Relaxed crystal structures

CaZrPt2As2 (P63/mmc), relaxed in r2SCAN:
{"group": "P6_3/mmc", "cell": {"a": 4.211, "c": 15.436}, "sites": [["Ca", "2a", 0, 0, 0], ["Zr", "2b", 0, 0, 0.25], ["Pt", "4f", "1/3", "2/3", 0.1544], ["As", "4f", "1/3", "2/3", 0.6197]]}

Zr2Pt (Fd-3m), relaxed in r2SCAN:
{"group": "Fd-3m", "origin": 2, "cell": {"a": 12.596}, "sites": [["Zr", "16d", 0.5, 0.5, 0.5], ["Zr", "48f", 0.3117, 0.125, 0.125], ["Pt", "32e", 0.2768, 0.2768, 0.2768]]}

Li4ZrPt3Au2 (P4/mmm), relaxed in r2SCAN:
{"group": "P4/mmm", "cell": {"a": 3.271, "c": 14.189}, "sites": [["Zr", "1a", 0, 0, 0], ["Pt", "2h", 0.5, 0.5, 0.1088], ["Li", "2g", 0, 0, 0.2144], ["Au", "2h", 0.5, 0.5, 0.3063], ["Li", "2g", 0, 0, 0.4106], ["Pt", "1d", 0.5, 0.5, 0.5]]}

Ca4ZrPt2Ag2 (I4/mmm), relaxed in PBEsol:
{"group": "I4/mmm", "cell": {"a": 3.443, "c": 35.556}, "sites": [["Zr", "2a", 0, 0, 0], ["Pt", "4e", 0, 0, 0.4597], ["Ca", "4e", 0, 0, 0.0954], ["Ag", "4e", 0, 0, 0.3473], ["Ca", "4e", 0, 0, 0.2061]]}

Li2Sc2Zr2Pt5 (I4/mmm), relaxed in r2SCAN:
{"group": "I4/mmm", "cell": {"a": 3.378, "c": 33.336}, "sites": [["Pt", "2a", 0, 0, 0], ["Sc", "4e", 0, 0, 0.4534], ["Pt", "4e", 0, 0, 0.0931], ["Zr", "4e", 0, 0, 0.356], ["Pt", "4e", 0, 0, 0.1847], ["Li", "4e", 0, 0, 0.2678]]}

Li6Zr2Pt4Cd3 (I4/mmm), relaxed in PBEsol:
{"group": "I4/mmm", "cell": {"a": 3.311, "c": 44.821}, "sites": [["Cd", "2a", 0, 0, 0], ["Li", "4e", 0, 0, 0.466], ["Pt", "4e", 0, 0, 0.0651], ["Zr", "4e", 0, 0, 0.4009], ["Pt", "4e", 0, 0, 0.1329], ["Li", "4e", 0, 0, 0.3357], ["Cd", "4e", 0, 0, 0.1974], ["Li", "4e", 0, 0, 0.2672]]}
